Relaxed point defects in AlKTe2 (R3)

Each is one defect in a periodic cell, named by the atoms that it adds and removes. Nearby atoms may have rearranged, and its site needn't be the most stable one. Unless it was free, the lattice is the bulk crystal's, which may come from another functional.

One Al vacancy (Al17K18Te36, net moment 1 μB), relaxed in r2SCAN+rVV10:
71
Lattice="-6.0437 10.468 0 12.0874 0 0 0 0 -23.221" pbc="T T T"
Te 4.017 0.291 -23.214
Al -3.795 8.758 -23.136
K 2.589 8.186 -22.984
Al 2.201 2.114 -22.718
K 6.584 4.679 -22.65
Te 5.94 9.613 -22.322
Te 3.117 4.406 -21.956
Te 7.136 1.03 -21.81
Te -2.82 6.81 -21.675
K -0.194 4.809 -20.841
Te 0.629 1.283 -20.743
K -1.154 9.525 -19.823
Te 5.298 6.466 -19.741
Al 7.881 6.171 -19.465
Al 3.876 4.282 -19.376
Al 7.311 1.732 -19.299
Te 8.963 3.785 -19.239
Te 5.05 2.301 -18.191
Te 1.586 4.379 -17.984
Te 2.184 10.022 -18
Te -3.501 8.046 -17.778
K 2.411 0.932 -16.709
K 10.464 2.161 -16.691
K 5.126 7.989 -16.724
Al 1.255 5.147 -15.451
Al 1.357 9.536 -15.505
Al -2.519 7.463 -15.406
Te -1.326 5.184 -15.156
Te -1.176 9.623 -14.888
Te 2.462 7.302 -14.677
Te 8.595 0.923 -13.998
Te 2.049 3.031 -13.967
Te 7.304 7.319 -13.984
K 8.734 4.249 -12.712
K 5.107 1.517 -12.569
K 4.382 5.555 -12.543
Al 9.41 0.311 -11.545
Al 1.207 2.267 -11.516
Al 7.11 8.307 -11.537
Te -3.614 10.462 -11.09
Te 4.596 8.565 -10.986
Te -1.272 2.371 -10.755
Te 7.12 0.145 -10.167
Te 2.548 3.959 -9.959
Te 7.884 6.182 -10.026
K 2.399 7.282 -8.935
K -1.889 8.8 -8.775
K -1.129 4.668 -8.253
Al 6.992 0.965 -7.673
Al 3.285 3.428 -7.46
Al 7.121 5.504 -7.546
Te 4.469 1.162 -6.928
Te 8.19 3.166 -6.938
Te 4.63 5.574 -6.827
Te 1.944 9.334 -6.354
Te -3.531 7.237 -6.131
Te 1.089 3.352 -5.943
K 10.38 1.58 -4.984
K 2.298 0.051 -4.477
K 4.957 7.947 -4.472
K 6.311 1.814 -3.944
Al 1.427 8.652 -3.796
Al -2.638 6.889 -3.634
Al 0.833 4.335 -3.442
Te -1.052 8.894 -3.143
Te -1.759 4.539 -2.962
Te 2.374 6.339 -2.91
Te 2.878 10.323 -2.481
Te 7.393 7.602 -2.107
Te 1.213 2.154 -1.957
K 10.208 2.007 -0.233
